Relaxed structures: BiITe on antimonene

In the stack, the two sheets are strained by up to about 3% to share a cell.

The stack (Bi12I12Sb26Te12), relaxed in r2SCAN+rVV10:
62
Lattice="14.8855 0 0 -7.4427 12.8912 0 0 0 23.1298" pbc="T T F"
Sb 14.868 0.007 6.946
Sb 10.857 0.985 7.019
Sb 6.878 1.991 7.046
Sb 2.844 2.999 7.006
Sb -1.177 3.993 7.013
Sb 9.733 4.961 7.042
Sb 5.723 5.926 7.032
Sb 1.707 6.933 7.032
Sb -2.265 7.948 7.022
Sb 8.613 8.909 6.975
Sb 4.571 9.872 6.99
Sb 0.592 10.902 7.032
Sb -3.401 11.923 6.981
Sb -5.719 11.258 8.546
Sb 4.555 1.344 8.62
Sb 0.535 2.306 8.588
Sb 11.444 3.29 8.644
Sb 10.331 7.293 8.628
Sb 6.33 8.257 8.602
Sb 2.302 9.236 8.647
Sb -1.711 10.272 8.632
Sb 5.158 12.194 8.577
Sb 8.584 0.318 8.657
Sb 7.449 4.302 8.667
Sb 3.423 5.29 8.652
Sb -0.579 6.284 8.657
Te 5.28 0.153 12.309
Te 12.721 0.193 12.332
Te 1.577 2.313 12.323
Te 8.995 2.326 12.29
Te -2.162 4.469 12.293
Te 5.276 4.463 12.291
Te 1.556 6.618 12.28
Te 8.973 6.608 12.304
Te -2.183 8.747 12.294
Te 5.255 8.779 12.315
Te -5.901 10.901 12.349
Te 1.545 10.926 12.289
Bi 7.756 0.174 14.049
Bi 0.316 4.474 14.042
Bi -3.415 6.607 14.045
Bi 4.028 6.613 14.041
Bi 0.31 8.763 14.027
Bi 0.313 0.177 14.081
Bi 4.048 2.319 14.059
Bi 11.468 2.332 14.058
Bi 7.75 4.462 14.052
Bi 7.743 8.751 14.072
Bi -3.402 10.903 14.064
Bi 4.019 10.921 14.058
I -0.931 6.618 16.143
I 2.785 8.764 16.146
I 2.806 0.165 16.163
I 10.233 0.185 16.166
I -0.93 2.335 16.16
I 6.524 2.314 16.174
I 2.796 4.463 16.154
I 10.224 4.473 16.17
I 6.498 6.602 16.167
I -4.657 8.753 16.16
I -0.919 10.909 16.154
I 6.503 10.914 16.161
